Relaxed structures: amorphous Ge49Sb17Se34

A learned potential made each cell by melting and quenching, and DFT then relaxed it at 0 K.

A cell of the glass, with its volume free (Ge47Sb16Se33), relaxed in r2SCAN+rVV10:
96
Lattice="13.6344 0 0 0 13.6344 0 0 0 13.6344" pbc="T T T"
Sb 8.545 8.544 0.082
Se 9.452 4.854 0.205
Ge 3.261 1.995 0.446
Se 5.726 4.727 0.364
Sb 12.56 2.581 0.633
Se 7.068 12.158 0.925
Ge 10.853 7.94 1.408
Se 11.983 10.083 1.439
Sb 12.736 13.401 1.388
Ge 3.758 4.109 1.648
Ge 1.679 5.648 1.689
Ge 1.683 9.913 1.729
Se 4.198 10.432 1.84
Se 3.132 0.186 1.992
Sb 7.025 6.274 2.026
Se 6.686 1.728 2.139
Ge 8.014 10.226 2.087
Se 10.288 13.376 2.432
Ge 13.579 4.072 2.655
Ge 10.222 11.046 2.813
Se 1.459 7.671 2.944
Ge 5.501 13.31 2.869
Sb 4.754 7.717 3.043
Ge 5.292 3.212 3.394
Sb 10.152 2.884 3.473
Ge 10.928 7.228 3.825
Ge 0.003 0.471 3.99
Ge 6.908 9.03 3.966
Se 1.217 2.603 4.12
Ge 11.743 4.896 4.149
Ge 6.764 4.891 4.356
Ge 7.814 13.033 4.726
Se 13.149 10.649 5.147
Ge 11.606 1.329 5.152
Ge 10.779 11.011 5.237
Ge 5.012 6.321 5.331
Sb 8.645 7.443 5.281
Se 4.787 1.903 5.364
Ge 8.552 3.615 5.444
Sb 13.077 8.044 5.363
Se 3.47 12.57 5.41
Sb 3.278 9.996 5.531
Ge 7.248 1.571 5.884
Se 2.766 5.261 5.884
Ge 5.953 9.958 6.027
Ge 1.267 13.234 5.978
Se 10.187 13.208 6.157
Sb 12.234 4.888 6.829
Ge 9.707 9.369 6.795
Se 7.024 11.904 6.771
Ge 1.343 1.798 7.146
Ge 12.51 2.348 7.225
Ge 9.467 4.997 7.317
Ge 3.511 3.377 7.478
Se 11.569 8.08 7.516
Ge 5.315 6.849 7.706
Ge 2.88 6.559 8.06
Ge 0.881 11.916 8.098
Se 5.877 4.612 8.241
Ge 2.666 10.127 8.15
Se 7.307 1.268 8.251
Ge 6.192 9.037 8.325
Se 1.247 8.169 8.474
Ge 8.951 2.937 8.715
Ge 8.534 9.321 9
Sb 11.987 11.34 9.027
Se 1.889 0.308 9.177
Ge 11.133 1.859 9.25
Se 2.381 4.787 9.526
Ge 4.514 10.106 9.916
Se 4.987 12.45 9.936
Se 9.067 7.352 10.301
Se 8.626 11.333 10.318
Se 4.291 2.292 10.496
Ge 4.795 4.691 10.604
Ge 11.928 13.533 10.555
Se 8.02 3.879 10.738
Sb 11.628 7.286 10.676
Se 11.804 3.596 10.839
Ge 0.613 0.386 11.236
Se 1.859 10.07 11.33
Se 12.041 9.886 11.382
Ge 5.961 9.02 11.862
Ge 9.779 3.228 12.147
Ge 4.324 12.816 12.198
Ge 9.824 10.721 12.329
Sb 1.223 2.685 12.485
Sb 5.486 1.548 12.688
Se 9.083 1.03 12.815
Se 4.333 7.53 12.832
Ge 10.889 13.064 12.758
Sb 1.768 12.212 12.859
Se 1.204 6.359 13.019
Ge 2.252 8.612 13.25
Ge 5.309 10.913 13.399
Sb 11.852 6.013 13.462

A cell of the glass, with its volume free (Ge50Sb18Se34), relaxed in r2SCAN+rVV10:
102
Lattice="13.9704 0 0 0 13.9704 0 0 0 13.9704" pbc="T T T"
Ge 9.536 5.449 0.017
Ge 8.103 9.777 0.126
Sb 0.16 4.588 0.235
Se 3.183 5.748 0.193
Ge 4.295 3.558 0.293
Ge 13.524 7.206 0.349
Se 6.61 7.897 0.288
Ge 11.046 7.415 0.52
Ge 6.792 3.832 0.558
Se 6.913 1.29 0.868
Sb 0.564 0.803 1.336
Se 11.92 0.754 1.293
Sb 1.256 11.949 1.534
Se 2.693 8.92 1.771
Sb 12.638 10.834 1.81
Se 3.135 2.405 2.114
Ge 3.313 6.636 2.447
Ge 9.235 12.649 2.411
Ge 8.615 10.227 2.474
Ge 0.388 8.111 2.602
Se 10.884 4.315 2.822
Se 6.363 4.417 2.905
Sb 10.712 8.532 2.93
Ge 11.632 12.994 2.942
Ge 7.851 0.657 3.01
Se 4.916 11.373 3.391
Se 1.327 5.899 3.499
Ge 6.54 9.481 3.713
Ge 4.741 2.851 3.797
Se 8.712 7.035 4.015
Ge 2.552 10.322 3.957
Sb 9.648 2.463 4.075
Ge 5.087 7.389 4.141
Ge 6.05 0.958 4.657
Se 1.249 0.077 4.761
Sb 12.004 5.545 4.873
Sb 13.616 3.193 5.196
Ge 5.183 12.756 5.425
Sb 12.72 13.114 5.401
Se 3.329 8.39 5.52
Ge 11.256 10.323 5.469
Se 13.438 9.137 5.64
Ge 11.6 1.58 5.782
Sb 3.531 4.14 5.854
Sb 8.031 4.174 5.853
Ge 9.328 8.497 5.862
Ge 5.693 5.759 5.959
Se 7.027 9.524 6.103
Se 8.839 12.88 6.282
Ge 2.92 13.359 6.349
Ge 6.823 1.988 6.756
Ge 10.318 5.131 7
Se 2.095 11.215 7.014
Ge 6.831 11.787 7.246
Ge 4.173 9.732 7.622
Ge 13.825 3.623 7.813
Se 9.271 7.106 7.816
Ge 8.399 0.602 8.006
Ge 10.612 1.65 8.046
Ge 1.312 5.72 8.014
Ge 13.479 9.468 8.026
Se 11.367 10.737 8.011
Se 5.524 6.698 8.107
Sb 4.786 2.933 8.163
Ge 3.104 0.853 8.358
Se 13.053 7.08 8.486
Se 13.702 13.39 8.471
Ge 11.498 3.803 8.767
Ge 0.805 1.572 8.863
Sb 9.033 10 9.194
Se 2.709 8.702 9.374
Ge 6.644 4.909 9.526
Ge 1.318 10.823 9.452
Ge 11.578 13.915 9.501
Se 3.715 13.193 9.997
Se 2.159 5.202 10.225
Ge 7.38 13.798 10.19
Se 6.313 9.262 10.719
Sb 9.668 12.386 10.693
Ge 12.374 7.212 10.803
Ge 12.179 4.766 10.997
Ge 10.186 8.342 10.954
Se 8.113 1.978 11.23
Ge 0.454 1.711 11.272
Sb 9 6.011 11.293
Se 12.07 1.191 11.485
Se 5.322 5.539 11.514
Ge 0.513 4.154 11.565
Ge 3.988 8.812 11.629
Ge 6.832 7.288 11.938
Se 3.611 2.775 12.073
Se 0.179 8.12 12.147
Sb 4.133 0.195 12.438
Sb 1.088 11.443 12.607
Se 3.697 11.081 12.654
Ge 1.461 0.119 12.816
Ge 10.317 9.317 13.145
Se 11.535 4.027 13.234
Sb 11.561 11.636 13.177
Se 7.277 11.811 13.185
Ge 9.134 1.558 13.419
Ge 9.31 12.993 13.898

A cell of the glass, with its volume free (Ge48Sb16Se34), relaxed in r2SCAN+rVV10:
98
Lattice="13.7856 0 0 0 13.7856 0 0 0 13.7856" pbc="T T T"
Ge 2.686 0.58 0.085
Ge 4.939 13.232 0.194
Ge 6.842 7.97 0.287
Sb 8.941 2.378 0.387
Ge 13.461 6.009 0.366
Se 1.946 5.312 0.818
Ge 4.2 10.979 0.946
Se 4.859 6.983 0.971
Ge 12.878 8.47 0.979
Sb 12.182 0.031 1.19
Se 12.12 4.139 1.406
Se 8.569 4.841 1.439
Ge 9.776 10.499 1.598
Se 1.338 8.841 1.775
Ge 1.847 11.215 1.75
Se 5.983 0.356 2.163
Se 7.612 9.136 2.212
Ge 5.815 2.905 2.252
Ge 2.417 0.813 2.503
Se 11.175 8.587 2.623
Ge 1.77 4.463 3.046
Ge 5.586 10.422 3.019
Ge 0.021 0.904 3.102
Ge 13.401 3.319 3.31
Se 9.757 0.304 3.493
Se 3.484 2.803 3.482
Ge 9.256 11.784 3.817
Ge 13.696 7.083 4.023
Se 4.156 8.618 4.028
Sb 2.801 12.371 4.063
Se 6.636 5.822 4.243
Se 9.593 3.579 4.251
Se 12.939 10.956 4.57
Se 2.03 5.963 4.794
Ge 6.977 11.552 4.825
Se 6.75 1.865 5.111
Ge 11.818 3.947 5.06
Sb 0.336 13.27 5.424
Ge 5.383 13.522 5.37
Ge 8.67 5.627 5.642
Ge 5.755 7.556 5.636
Ge 2.677 10.029 5.606
Ge 9.272 1.444 5.65
Se 11.966 6.221 5.668
Ge 0.384 8.998 5.731
Ge 10.731 11.101 5.692
Sb 9.909 8.676 6.373
Sb 2.341 1.848 6.701
Sb 7.213 9.719 6.829
Se 11.989 2.868 7.122
Ge 4.387 6.042 7.131
Se 11.048 12.884 7.293
Ge 6.559 2.703 7.385
Ge 4.264 3.57 7.566
Se 8.009 4.497 7.768
Se 2.106 6.632 7.758
Ge 12.911 5.147 7.923
Sb 4.036 10.076 7.884
Se 5.576 13.143 7.885
Ge 8.764 12.323 8.018
Se 13.404 8.961 8.133
Ge 3.385 0.279 8.637
Ge 7.492 0.801 8.705
Sb 0.879 2.941 8.953
Ge 10.98 8.613 8.992
Se 10.747 5.941 9.089
Ge 2.439 11.781 9.104
Se 5.375 6.812 9.225
Ge 3.269 7.997 9.351
Sb 13.598 11.449 9.517
Sb 3.368 3.887 10.07
Sb 10.967 1.118 10.156
Se 9.307 11.27 10.24
Ge 6.763 11.21 10.524
Sb 0.053 0.681 10.598
Ge 6.298 1.199 10.835
Ge 3.829 1.359 10.832
Se 3.684 11.795 11.252
Ge 11.149 5.271 11.386
Se 7.055 5.144 11.581
Se 13.511 5.556 11.757
Sb 2.253 7.936 11.811
Se 6.408 9.049 11.902
Ge 0.753 10.327 11.888
Ge 10.697 12.711 11.866
Ge 10.71 2.861 12.144
Ge 6.722 13.026 12.252
Ge 6.945 2.872 12.483
Se 10.247 7.172 12.528
Ge 4.1 9.729 12.536
Sb 1.409 2.558 12.577
Ge 4.537 5.6 12.629
Se 12.322 9.611 12.791
Ge 8.303 6.171 13.376
Se 8.819 13.216 13.441
Sb 0.688 12.617 13.538
Ge 12.693 2.311 13.562
Se 4.818 3.146 13.661

A cell of the glass, with its volume free (Ge50Sb18Se34), relaxed in r2SCAN+rVV10:
102
Lattice="14.0549 0 0 0 14.0549 0 0 0 14.0549" pbc="T T T"
Se 1.176 1.947 0.148
Ge 3.995 6.539 0.085
Se 3.274 8.821 0.095
Se 13.347 10.728 0.362
Sb 11.268 2.564 0.477
Se 10.551 8.373 0.53
Ge 1.395 13.706 0.537
Ge 5.968 0.495 0.657
Se 5.093 2.751 0.746
Ge 8.177 5.359 0.723
Ge 9.595 13.307 0.858
Se 6.81 10.357 1.023
Ge 11.825 0.126 1.244
Ge 8.81 2.963 1.394
Ge 12.704 4.563 1.443
Se 0.115 7.634 1.485
Ge 2.5 3.336 1.784
Ge 8.58 9.012 1.92
Ge 2.379 8.121 2.205
Se 3.811 6.223 2.474
Se 7.716 6.887 2.598
Se 3.746 11.639 2.701
Se 11.034 5.604 2.762
Ge 2.164 13.425 2.867
Ge 0.437 4.104 3.032
Ge 8.687 12.628 2.991
Sb 6.294 13.941 3.445
Sb 12.471 7.668 3.51
Ge 12.512 0.149 3.557
Sb 3.367 1.568 3.736
Sb 7.468 2.555 3.698
Se 9.397 10.407 3.678
Ge 2.638 9.916 3.891
Ge 0.294 12.717 4.331
Ge 13.407 2.392 4.421
Se 0.361 10.343 4.437
Sb 0.567 6.209 4.723
Se 10.398 13.573 4.675
Se 6.198 9.412 5.168
Ge 9.363 1.665 5.419
Se 6.17 5.669 5.49
Ge 1.515 1.877 5.659
Ge 8.736 4.983 5.838
Se 9.38 7.632 5.909
Ge 3.961 9.579 5.95
Ge 11.606 2.581 6.051
Se 7.726 12.678 6.318
Se 5.73 1.712 6.386
Se 11.786 10.712 6.471
Ge 6.979 7.669 6.813
Sb 0.589 13.688 6.833
Se 3.953 11.854 6.909
Sb 2.988 7.322 6.97
Se 2.651 3.419 7.102
Ge 13.514 5.622 7.099
Ge 7.826 0.867 7.261
Se 11.353 4.584 7.297
Ge 5.817 4.046 7.443
Ge 10.837 8.74 7.54
Ge 6.364 11.208 7.678
Ge 12.659 1.175 7.805
Se 8.172 4.298 8.125
Sb 1.019 9.075 8.199
Ge 12.862 7.565 8.427
Se 10.726 13.932 8.367
Ge 0.978 4.335 8.603
Ge 11.382 11.661 8.596
Sb 1.83 12.197 8.954
Sb 4.59 6.231 9.153
Se 9.739 10.06 9.28
Ge 13.835 2.431 9.646
Ge 7.096 1.122 9.722
Sb 5.92 8.741 9.705
Se 7.045 12.662 9.754
Se 13.204 11.567 10.23
Ge 2.232 5.781 10.342
Sb 1.384 0.579 10.727
Se 10.274 2.902 10.728
Sb 4.208 1.296 10.762
Sb 1.445 8.254 10.93
Se 4.225 10.301 10.948
Se 9.255 6.955 11.203
Sb 12.666 7.786 11.162
Se 10.176 13.014 11.345
Ge 8.909 1.129 11.508
Ge 12.711 13.827 11.484
Se 6.197 4.458 11.612
Ge 5.946 11.788 11.703
Ge 12.42 2.553 11.808
Ge 7.258 8.044 11.944
Ge 4.316 3.262 12.545
Sb 12.646 5.304 12.832
Ge 7.646 10.372 12.824
Ge 4.71 13.61 12.777
Sb 2.221 4.889 12.927
Ge 11.644 9.951 12.892
Ge 9.786 11.572 13.208
Se 2.76 12.324 13.18
Ge 6.338 6.15 13.33
Ge 10.078 6.241 13.364
Ge 13.289 13.001 13.762
Ge 8.23 1.084 13.912

A cell of the glass, with its volume free (Ge48Sb16Se34), relaxed in r2SCAN+rVV10:
98
Lattice="13.7415 0 0 0 13.7415 0 0 0 13.7415" pbc="T T T"
Sb 12.172 10.378 0.049
Ge 2.121 4.317 0.516
Se 6.357 5.946 0.46
Sb 2.493 12.821 0.629
Se 13.716 5.812 0.895
Ge 3.784 7.641 1.246
Ge 12.418 0.12 1.263
Se 9.167 8.081 1.273
Se 1.66 8.934 1.346
Ge 5.092 1.541 1.407
Ge 8.799 0.672 1.572
Sb 13.432 2.572 1.558
Ge 8.991 3.125 1.604
Se 0.241 12.128 1.9
Ge 10.217 10.311 2.128
Se 4.198 10.896 2.195
Ge 6.567 11.447 2.205
Se 2.854 1.001 2.336
Se 5.095 3.635 2.744
Ge 11.184 3.366 2.765
Se 10.645 13.483 2.84
Ge 0.496 7.222 2.956
Se 11.617 5.681 3.245
Sb 6.841 0.086 3.31
Ge 7.385 3.909 3.296
Se 2.454 5.679 3.38
Se 11.887 9.545 3.791
Sb 7.638 6.504 3.992
Sb 7.99 10.083 4.038
Ge 3.724 11.387 4.556
Ge 10.066 6.092 5.032
Ge 11.646 2.504 5.084
Se 7.864 2.484 5.196
Se 0.345 2.869 5.209
Sb 5.37 9.462 5.289
Se 1.752 10.342 5.321
Sb 8.543 12.628 5.328
Sb 4.142 0.129 5.528
Ge 10.917 8.375 5.646
Ge 2.827 5.759 5.706
Se 11.841 0.217 5.896
Sb 3.716 3.253 6.217
Se 13.397 7.911 6.415
Ge 6.816 6.19 6.52
Ge 6.348 3.777 6.57
Ge 4.563 7.236 6.588
Ge 0.145 1.089 6.828
Sb 10.247 4.052 6.807
Se 10.131 10.028 7.157
Ge 6.591 13.208 7.165
Ge 0.873 5.892 7.284
Ge 6.17 10.758 7.431
Ge 2.285 13.498 7.423
Ge 2.104 10.999 7.736
Ge 12.602 4.576 8.004
Ge 8.024 9.316 8.228
Ge 0.569 9.049 8.424
Ge 8.183 6.825 8.542
Se 7.113 2.841 8.587
Ge 10.522 1.399 8.666
Se 13.122 2.286 8.865
Ge 4.146 7.746 8.942
Ge 4.252 10.21 8.889
Sb 3.181 3.503 9.094
Se 10.435 12.78 9.329
Ge 8.008 12.827 9.397
Sb 3.512 0.678 9.619
Sb 1.725 6.905 9.649
Ge 9.661 4.732 9.815
Se 12.719 10.047 9.824
Ge 5.674 4.137 10.018
Se 11.986 5.63 10.044
Ge 6.119 6.615 9.966
Ge 0.771 11.638 10.156
Se 7.762 10.493 10.362
Se 9.959 2.254 11.018
Se 13.15 13.472 11.156
Ge 7.958 0.853 11.271
Ge 4.246 10.662 11.367
Sb 0.842 3.686 11.891
Sb 1.724 0.925 11.972
Ge 6.44 2.777 11.954
Se 10.496 9.161 11.954
Se 9.144 5.815 12.076
Se 1.95 10.618 12.082
Ge 6.663 7.421 12.291
Se 5.47 12.529 12.366
Ge 8.287 9.222 12.916
Se 4.282 2.632 12.961
Se 12.343 2.964 12.984
Se 3.058 6.281 12.974
Ge 0.872 7.624 13.041
Ge 11.425 12.826 12.973
Se 4.979 9.083 13.102
Ge 8.913 13.304 13.146
Ge 7.877 4.248 13.405
Ge 10.943 7.133 13.495
Ge 7.332 11.446 13.595

A cell of the glass, with its volume free (Ge50Sb18Se34), relaxed in r2SCAN+rVV10:
102
Lattice="14.074 0 0 0 14.074 0 0 0 14.074" pbc="T T T"
Se 3.594 8.458 0.151
Se 4.732 11.784 0.327
Ge 9.66 4.862 0.477
Se 11.989 3.754 0.56
Ge 0.395 4.698 0.797
Se 8.894 10.105 0.932
Se 8.007 3.234 1.405
Se 14.071 7.103 1.442
Ge 8.186 7.898 1.52
Sb 5.268 1.472 1.702
Sb 7.331 13.411 1.725
Ge 2.288 7.41 1.82
Sb 9.623 1.107 1.969
Se 3.366 5.288 1.969
Se 1.056 11.345 1.983
Se 2.88 0.496 2.229
Ge 3.3 12.241 2.247
Se 9.833 6.408 2.417
Se 11.179 12.743 2.403
Se 0.514 3.287 2.919
Se 6.254 7.933 2.887
Se 12.078 9.249 2.913
Ge 10.095 10.641 2.921
Ge 7.506 4.559 3.645
Se 2.934 8.509 3.832
Ge 11.933 3.596 3.853
Ge 2.144 4.725 3.972
Ge 6.888 12.648 4.227
Ge 5.979 2.518 4.255
Ge 4.557 11.874 4.492
Sb 0.282 0.398 4.574
Ge 9.196 1.379 4.567
Ge 13.479 10.509 4.64
Ge 12.24 12.762 4.605
Ge 10.847 7.696 4.771
Ge 6.913 8.842 4.965
Se 9.419 3.684 5.091
Se 12.517 5.758 5.098
Sb 8.667 10.896 5.236
Ge 4.073 3.756 5.255
Ge 1.021 8.586 5.332
Ge 7.058 0.66 5.542
Ge 0.819 6.083 5.644
Ge 4.771 9.783 5.756
Ge 10.943 0.386 5.913
Se 12.704 2.091 5.868
Se 4.076 13.75 5.94
Se 5.984 5.008 6.271
Se 11.77 9.576 6.283
Ge 7.189 7.18 6.813
Sb 0.502 12.616 6.758
Se 9.49 6.4 6.987
Ge 2.729 9.134 7.08
Se 2.894 2.835 7.197
Sb 0.524 4.208 7.681
Sb 6.105 10.806 7.927
Ge 2.837 13.114 7.914
Ge 7.58 0.799 8.026
Sb 3.504 6.795 7.999
Ge 10.084 0.606 8.23
Ge 11.799 9.573 8.719
Ge 3.502 10.857 8.699
Se 10.574 2.908 8.787
Sb 7.142 3.349 8.814
Ge 10.496 7.481 8.901
Ge 6.768 8.405 8.929
Ge 9.808 11.102 9.087
Ge 4.45 2.814 9.17
Se 12.203 5.793 9.188
Se 0.114 9.283 9.188
Se 0.193 1.487 9.521
Ge 1.652 5.735 9.519
Sb 13.85 12.897 9.6
Ge 3.948 0.437 9.711
Ge 11.199 13.071 9.768
Sb 6.367 13.29 9.789
Ge 4.728 7.748 10.106
Ge 8.636 7.956 10.475
Ge 3.264 4.328 10.759
Sb 13.839 7.186 10.786
Ge 10.282 2.706 11.172
Sb 4.102 10.194 11.185
Se 9.198 10.181 11.356
Se 4.959 5.858 11.582
Ge 14.049 2.464 11.727
Sb 7.662 3.113 11.695
Ge 10.969 0.362 11.779
Ge 11.571 9.221 11.768
Ge 3.016 0.429 12.036
Ge 7.179 0.439 12.113
Sb 12.178 4.455 12.068
Ge 0.837 13.175 12.171
Ge 8.871 6.181 12.3
Sb 1.814 9.047 12.477
Sb 2.377 2.904 12.881
Se 9.173 13.401 13.006
Se 13.153 0.624 13.168
Se 10.874 7.365 13.211
Se 12.302 10.908 13.455
Ge 5.032 14.033 13.472
Ge 0.608 11.181 13.627
Se 7.052 6.937 13.784
